Relaxed structures from a DFT study of the etch step *WOCl2 + *Cl → WOCl3(g) (the W is an adatom, and takes Cl from the terrace) on W(110) with 3.5 Cl per nm² on its terrace

They can include metastable forms and reference structures, such as a clean host or a free molecule. Learned potentials proposed many of the starting structures, and made any amorphous part.

A slab (Cl6OW65), relaxed in r2SCAN+rVV10 with the first 32 atoms held:
72
Lattice="10.9511 0 0 -3.6504 10.3248 0 0 0 22.5" pbc="T T F"
W 0.913 1.291 6
W 3.65 1.291 6
W 6.388 1.291 6
W 9.126 1.291 6
W 0 3.872 6
W 2.738 3.872 6
W 5.475 3.872 6
W 8.213 3.872 6
W -0.913 6.453 6
W 1.825 6.453 6
W 4.563 6.453 6
W 7.301 6.453 6
W -1.825 9.034 6
W 0.913 9.034 6
W 3.65 9.034 6
W 6.388 9.034 6
W 0 0 8.235
W 2.738 0 8.235
W 5.476 0 8.235
W 8.213 0 8.235
W -0.913 2.581 8.235
W 1.825 2.581 8.235
W 4.563 2.581 8.235
W 7.301 2.581 8.235
W -1.825 5.162 8.235
W 0.913 5.162 8.235
W 3.65 5.162 8.235
W 6.388 5.162 8.235
W -2.738 7.744 8.235
W 0 7.744 8.235
W 2.738 7.744 8.235
W 5.475 7.744 8.235
W 7.32 6.484 10.441
W 0.908 1.29 10.481
W 3.64 1.279 10.47
W 6.4 1.298 10.481
W 9.107 1.305 10.465
W -0.006 3.868 10.485
W 2.734 3.862 10.479
W 5.465 3.864 10.476
W 8.208 3.868 10.476
W -0.898 6.446 10.485
W 1.826 6.45 10.47
W 4.574 6.455 10.476
W -1.807 9.029 10.493
W 0.926 9.026 10.484
W 3.658 9.033 10.47
W 6.392 9.044 10.475
W 4.524 2.588 12.646
W 0.94 5.141 12.642
W 6.407 5.212 12.621
W 9.118 5.176 12.637
W 2.773 7.718 12.637
W 8.162 7.789 12.639
W -3.632 10.312 12.619
W 1.807 10.284 12.595
W 4.528 10.315 12.643
W 2.678 0.04 12.651
W 1.87 2.533 12.67
W 7.307 2.536 12.742
W 9.988 2.609 12.658
W 3.665 5.149 12.742
W 5.525 7.741 12.671
W 0.065 7.69 12.753
O 5.998 2.404 14.37
Cl 0.582 3.459 14.576
Cl -1.565 6.813 14.573
Cl 4.233 8.626 14.595
Cl 0.371 9.54 14.567
W 5.537 4.186 14.701
Cl 3.519 5.328 15.265
Cl 6.579 4.979 16.591

A slab (Cl6OW65), relaxed in r2SCAN+rVV10 with the first 32 atoms held:
72
Lattice="10.9511 0 0 -3.6504 10.3248 0 0 0 22.5" pbc="T T F"
W 0.913 1.291 6
W 3.65 1.291 6
W 6.388 1.291 6
W 9.126 1.291 6
W 0 3.872 6
W 2.738 3.872 6
W 5.475 3.872 6
W 8.213 3.872 6
W -0.913 6.453 6
W 1.825 6.453 6
W 4.563 6.453 6
W 7.301 6.453 6
W -1.825 9.034 6
W 0.913 9.034 6
W 3.65 9.034 6
W 6.388 9.034 6
W 0 0 8.235
W 2.738 0 8.235
W 5.476 0 8.235
W 8.213 0 8.235
W -0.913 2.581 8.235
W 1.825 2.581 8.235
W 4.563 2.581 8.235
W 7.301 2.581 8.235
W -1.825 5.162 8.235
W 0.913 5.162 8.235
W 3.65 5.162 8.235
W 6.388 5.162 8.235
W -2.738 7.744 8.235
W 0 7.744 8.235
W 2.738 7.744 8.235
W 5.475 7.744 8.235
W 7.324 6.48 10.433
W 0.915 1.295 10.476
W 3.643 1.278 10.475
W 6.396 1.294 10.483
W 9.111 1.291 10.484
W -0.005 3.867 10.491
W 2.735 3.866 10.481
W 5.464 3.861 10.477
W 8.207 3.865 10.47
W -0.896 6.447 10.483
W 4.579 6.439 10.457
W 1.831 6.457 10.475
W -1.807 9.036 10.494
W 0.924 9.035 10.484
W 3.665 9.031 10.469
W 6.395 9.038 10.48
W 4.521 2.597 12.647
W -1.829 5.173 12.635
W 6.414 5.225 12.619
W 2.774 7.69 12.596
W 5.492 7.747 12.649
W 8.205 7.746 12.619
W 1.868 10.239 12.619
W 2.667 0.035 12.65
W 8.153 0.015 12.658
W 1.877 2.534 12.667
W 7.315 2.552 12.736
W 9.985 2.62 12.656
W 0.958 5.153 12.655
W -3.615 10.284 12.657
W 3.679 5.166 12.752
W 0.041 7.682 12.757
O 5.987 2.399 14.352
Cl 0.571 3.466 14.558
Cl -1.576 6.794 14.598
Cl 0.366 9.538 14.55
Cl 5.785 9.455 14.579
W 5.551 4.188 14.696
Cl 3.56 5.368 15.28
Cl 6.63 4.942 16.584

A slab (Cl6OW65), relaxed in r2SCAN+rVV10 with the first 32 atoms held:
72
Lattice="10.9511 0 0 -3.6504 10.3248 0 0 0 22.5" pbc="T T F"
W 0.913 1.291 6
W 3.65 1.291 6
W 6.388 1.291 6
W 9.126 1.291 6
W 0 3.872 6
W 2.738 3.872 6
W 5.475 3.872 6
W 8.213 3.872 6
W -0.913 6.453 6
W 1.825 6.453 6
W 4.563 6.453 6
W 7.301 6.453 6
W -1.825 9.034 6
W 0.913 9.034 6
W 3.65 9.034 6
W 6.388 9.034 6
W 0 0 8.235
W 2.738 0 8.235
W 5.476 0 8.235
W 8.213 0 8.235
W -0.913 2.581 8.235
W 1.825 2.581 8.235
W 4.563 2.581 8.235
W 7.301 2.581 8.235
W -1.825 5.162 8.235
W 0.913 5.162 8.235
W 3.65 5.162 8.235
W 6.388 5.162 8.235
W -2.738 7.744 8.235
W 0 7.744 8.235
W 2.738 7.744 8.235
W 5.475 7.744 8.235
W 7.32 6.482 10.436
W 0.916 1.292 10.472
W 3.641 1.277 10.471
W 6.389 1.291 10.464
W 9.108 1.292 10.485
W -0.007 3.868 10.478
W 2.736 3.872 10.492
W 5.47 3.854 10.476
W 8.206 3.866 10.459
W -0.896 6.45 10.484
W 4.579 6.444 10.468
W 1.833 6.459 10.476
W -1.806 9.037 10.495
W 0.921 9.034 10.487
W 3.66 9.033 10.482
W 6.389 9.043 10.482
W 8.138 0.013 12.643
W 1.837 2.526 12.644
W 4.588 2.547 12.642
W -0.919 2.639 12.627
W -1.818 5.181 12.623
W 6.429 5.208 12.619
W 2.769 7.659 12.611
W 8.197 7.752 12.62
W 1.85 10.292 12.637
W 2.663 0.034 12.653
W 3.656 5.147 12.738
W 0.957 5.157 12.666
W 5.488 7.733 12.674
W -3.621 10.282 12.656
W 7.312 2.589 12.753
W 0.044 7.689 12.768
O 3.899 3.864 14.367
Cl 0.599 3.476 14.572
Cl -1.579 6.799 14.594
Cl 0.369 9.527 14.561
Cl 5.773 9.481 14.583
W 5.741 4.046 14.692
Cl 7.521 2.558 15.271
Cl 6.127 5.263 16.61

A slab (Cl6OW65), relaxed in r2SCAN+rVV10 with the first 32 atoms held:
72
Lattice="10.9511 0 0 -3.6504 10.3248 0 0 0 25" pbc="T T F"
W 0.913 1.291 6
W 3.65 1.291 6
W 6.388 1.291 6
W 9.126 1.291 6
W 0 3.872 6
W 2.738 3.872 6
W 5.475 3.872 6
W 8.213 3.872 6
W -0.913 6.453 6
W 1.825 6.453 6
W 4.563 6.453 6
W 7.301 6.453 6
W -1.825 9.034 6
W 0.913 9.034 6
W 3.65 9.034 6
W 6.388 9.034 6
W 0 0 8.235
W 2.738 0 8.235
W 5.476 0 8.235
W 8.213 0 8.235
W -0.913 2.581 8.235
W 1.825 2.581 8.235
W 4.563 2.581 8.235
W 7.301 2.581 8.235
W -1.825 5.162 8.235
W 0.913 5.162 8.235
W 3.65 5.162 8.235
W 6.388 5.162 8.235
W -2.738 7.744 8.235
W 0 7.744 8.235
W 2.738 7.744 8.235
W 5.475 7.744 8.235
W 7.323 6.48 10.433
W 0.914 1.295 10.477
W 3.643 1.278 10.475
W 6.396 1.294 10.483
W 9.111 1.291 10.484
W -0.006 3.867 10.492
W 2.734 3.866 10.482
W 5.463 3.861 10.477
W 8.207 3.865 10.47
W -0.895 6.447 10.483
W 4.579 6.439 10.457
W 1.832 6.457 10.475
W -1.807 9.037 10.494
W 0.923 9.034 10.485
W 3.665 9.031 10.469
W 6.394 9.038 10.48
W 4.521 2.596 12.649
W -1.829 5.172 12.636
W 6.414 5.225 12.619
W 2.774 7.69 12.596
W 5.492 7.748 12.649
W 8.204 7.747 12.62
W 1.867 10.239 12.62
W 2.667 0.036 12.651
W 8.152 0.015 12.658
W 1.878 2.533 12.667
W 7.314 2.552 12.736
W 9.984 2.621 12.657
W 0.959 5.154 12.655
W -3.615 10.284 12.657
W 3.679 5.166 12.753
W 0.041 7.681 12.756
O 5.988 2.402 14.355
Cl 0.572 3.466 14.558
Cl -1.576 6.796 14.598
Cl 0.367 9.537 14.551
Cl 5.786 9.455 14.579
W 5.553 4.19 14.697
Cl 3.557 5.367 15.278
Cl 6.628 4.958 16.581

A slab (Cl3W64), relaxed in r2SCAN+rVV10 with the first 32 atoms held:
67
Lattice="10.9511 0 0 -3.6504 10.3248 0 0 0 25" pbc="T T F"
W 0.913 1.291 6
W 3.65 1.291 6
W 6.388 1.291 6
W 9.126 1.291 6
W 0 3.872 6
W 2.738 3.872 6
W 5.475 3.872 6
W 8.213 3.872 6
W -0.913 6.453 6
W 1.825 6.453 6
W 4.563 6.453 6
W 7.301 6.453 6
W -1.825 9.034 6
W 0.913 9.034 6
W 3.65 9.034 6
W 6.388 9.034 6
W 0 0 8.235
W 2.738 0 8.235
W 5.476 0 8.235
W 8.213 0 8.235
W -0.913 2.581 8.235
W 1.825 2.581 8.235
W 4.563 2.581 8.235
W 7.301 2.581 8.235
W -1.825 5.162 8.235
W 0.913 5.162 8.235
W 3.65 5.162 8.235
W 6.388 5.162 8.235
W -2.738 7.744 8.235
W 0 7.744 8.235
W 2.738 7.744 8.235
W 5.475 7.744 8.235
W 0.921 1.296 10.476
W 3.654 1.286 10.483
W 6.4 1.292 10.465
W 9.123 1.283 10.479
W 0.001 3.869 10.492
W 2.729 3.871 10.481
W 5.475 3.867 10.47
W 8.214 3.865 10.473
W -0.908 6.441 10.468
W 4.563 6.441 10.468
W 1.822 6.465 10.471
W 7.297 6.454 10.478
W -1.817 9.037 10.48
W 0.912 9.038 10.484
W 3.656 9.036 10.491
W 6.387 9.037 10.487
W 4.565 2.605 12.623
W 7.319 2.586 12.632
W 3.674 5.161 12.627
W 6.396 5.17 12.64
W 9.087 5.194 12.633
W -2.706 7.708 12.622
W 2.77 7.695 12.617
W 2.664 0.03 12.669
W 8.147 0.032 12.668
W 1.887 2.546 12.663
W 10.012 2.608 12.651
W 0.912 5.202 12.676
W 0.015 7.705 12.677
W 5.484 7.719 12.682
W -3.617 10.29 12.654
W 1.859 10.313 12.667
Cl 0.582 3.474 14.556
Cl 0.337 9.437 14.551
Cl 5.811 9.452 14.562

A slab (Cl6OW65), relaxed in r2SCAN+rVV10 with the first 32 atoms held:
72
Lattice="10.9511 0 0 -3.6504 10.3248 0 0 0 25" pbc="T T F"
W 0.913 1.291 6
W 3.65 1.291 6
W 6.388 1.291 6
W 9.126 1.291 6
W 0 3.872 6
W 2.738 3.872 6
W 5.475 3.872 6
W 8.213 3.872 6
W -0.913 6.453 6
W 1.825 6.453 6
W 4.563 6.453 6
W 7.301 6.453 6
W -1.825 9.034 6
W 0.913 9.034 6
W 3.65 9.034 6
W 6.388 9.034 6
W 0 0 8.235
W 2.738 0 8.235
W 5.476 0 8.235
W 8.213 0 8.235
W -0.913 2.581 8.235
W 1.825 2.581 8.235
W 4.563 2.581 8.235
W 7.301 2.581 8.235
W -1.825 5.162 8.235
W 0.913 5.162 8.235
W 3.65 5.162 8.235
W 6.388 5.162 8.235
W -2.738 7.744 8.235
W 0 7.744 8.235
W 2.738 7.744 8.235
W 5.475 7.744 8.235
W 0.914 1.274 10.43
W 4.586 6.48 10.416
W 3.641 1.302 10.51
W 6.369 1.3 10.48
W 9.111 1.288 10.484
W 0.007 3.853 10.489
W 2.729 3.869 10.479
W 5.471 3.869 10.475
W 8.216 3.862 10.474
W -0.892 6.435 10.473
W 7.316 6.448 10.463
W 1.83 6.461 10.478
W -1.812 9.024 10.476
W 0.919 9.036 10.491
W 3.647 9.047 10.485
W 6.392 9.038 10.485
W 8.134 0.018 12.649
W -0.891 2.531 12.611
W 3.716 5.215 12.585
W 6.408 5.198 12.592
W -2.688 7.67 12.62
W 5.524 7.727 12.63
W -3.623 10.307 12.609
W -0.975 10.309 12.645
W 1.792 2.506 12.714
W 7.289 2.616 12.664
W 9.1 5.165 12.664
W 0.042 7.717 12.673
W 2.743 7.729 12.652
W 1.854 10.298 12.666
W 4.588 2.654 12.776
W 0.894 5.178 12.79
Cl 5.841 9.448 14.529
Cl 8.86 3.421 14.598
Cl 0.286 9.472 14.596
W 2.654 4.104 14.698
O 1.078 5.08 14.774
Cl 3.599 6.512 14.857
Cl 1.514 2.082 15.237
Cl 4.701 2.922 15.362

A slab (Cl6OW65), relaxed in r2SCAN+rVV10 with the first 32 atoms held:
72
Lattice="10.9511 0 0 -3.6504 10.3248 0 0 0 25" pbc="T T F"
W 0.913 1.291 6
W 3.65 1.291 6
W 6.388 1.291 6
W 9.126 1.291 6
W 0 3.872 6
W 2.738 3.872 6
W 5.475 3.872 6
W 8.213 3.872 6
W -0.913 6.453 6
W 1.825 6.453 6
W 4.563 6.453 6
W 7.301 6.453 6
W -1.825 9.034 6
W 0.913 9.034 6
W 3.65 9.034 6
W 6.388 9.034 6
W 0 0 8.235
W 2.738 0 8.235
W 5.476 0 8.235
W 8.213 0 8.235
W -0.913 2.581 8.235
W 1.825 2.581 8.235
W 4.563 2.581 8.235
W 7.301 2.581 8.235
W -1.825 5.162 8.235
W 0.913 5.162 8.235
W 3.65 5.162 8.235
W 6.388 5.162 8.235
W -2.738 7.744 8.235
W 0 7.744 8.235
W 2.738 7.744 8.235
W 5.475 7.744 8.235
W 4.586 6.484 10.422
W 0.897 1.272 10.464
W 3.638 1.294 10.483
W 6.36 1.298 10.485
W 9.121 1.3 10.474
W 0.012 3.863 10.509
W 2.739 3.857 10.475
W 5.478 3.876 10.477
W 8.21 3.875 10.502
W -0.899 6.446 10.474
W 1.835 6.435 10.467
W 7.323 6.434 10.462
W -1.822 9.026 10.474
W 0.915 9.037 10.475
W 3.64 9.049 10.465
W 6.391 9.043 10.477
W 10.869 0.011 12.634
W 7.266 2.617 12.647
W 3.689 5.243 12.575
W 0.037 7.698 12.608
W 5.502 7.742 12.552
W 2.739 7.782 12.617
W -0.888 10.257 12.629
W 5.403 0.02 12.667
W 1.77 2.539 12.713
W 10.053 2.535 12.658
W -1.827 5.2 12.674
W 6.371 5.189 12.679
W -2.702 7.7 12.652
W 4.576 10.3 12.655
W 4.598 2.565 12.803
W 0.976 5.179 12.76
Cl -2.428 9.405 14.542
Cl 8.775 3.478 14.567
Cl 3.047 9.452 14.583
W 3.008 3.916 14.703
O 4.435 2.765 14.81
Cl 4.968 5.642 14.848
Cl 1.419 2.237 15.228
Cl 1.212 5.465 15.349

A slab (Cl6OW65), relaxed in r2SCAN+rVV10 with the first 32 atoms held:
72
Lattice="10.9511 0 0 -3.6504 10.3248 0 0 0 25" pbc="T T F"
W 0.913 1.291 6
W 3.65 1.291 6
W 6.388 1.291 6
W 9.126 1.291 6
W 0 3.872 6
W 2.738 3.872 6
W 5.475 3.872 6
W 8.213 3.872 6
W -0.913 6.453 6
W 1.825 6.453 6
W 4.563 6.453 6
W 7.301 6.453 6
W -1.825 9.034 6
W 0.913 9.034 6
W 3.65 9.034 6
W 6.388 9.034 6
W 0 0 8.235
W 2.738 0 8.235
W 5.476 0 8.235
W 8.213 0 8.235
W -0.913 2.581 8.235
W 1.825 2.581 8.235
W 4.563 2.581 8.235
W 7.301 2.581 8.235
W -1.825 5.162 8.235
W 0.913 5.162 8.235
W 3.65 5.162 8.235
W 6.388 5.162 8.235
W -2.738 7.744 8.235
W 0 7.744 8.235
W 2.738 7.744 8.235
W 5.475 7.744 8.235
W 0.913 1.276 10.434
W 4.582 6.479 10.42
W 3.632 1.314 10.496
W 6.362 1.295 10.481
W 9.108 1.288 10.483
W 0.008 3.857 10.483
W 2.729 3.873 10.483
W 5.467 3.867 10.479
W 8.213 3.863 10.477
W 7.304 6.443 10.452
W -0.898 6.45 10.483
W 1.831 6.463 10.482
W -1.818 9.029 10.479
W 0.914 9.037 10.485
W 3.649 9.04 10.486
W 6.392 9.03 10.489
W 5.486 0.008 12.627
W 10.925 0.019 12.6
W -0.893 2.539 12.615
W 3.717 5.225 12.586
W 6.4 5.213 12.59
W 5.535 7.74 12.642
W -0.939 10.281 12.642
W 8.15 0.026 12.658
W 1.79 2.491 12.713
W 7.285 2.601 12.68
W 9.099 5.147 12.653
W -2.698 7.674 12.664
W 0.055 7.71 12.671
W 2.697 7.768 12.666
W 4.585 2.639 12.78
W 0.882 5.167 12.795
Cl 8.836 3.441 14.583
Cl -1.238 8.589 14.608
Cl 5.838 9.453 14.556
W 2.641 4.103 14.693
O 1.069 5.077 14.782
Cl 3.601 6.513 14.845
Cl 1.552 2.056 15.239
Cl 4.701 2.967 15.369
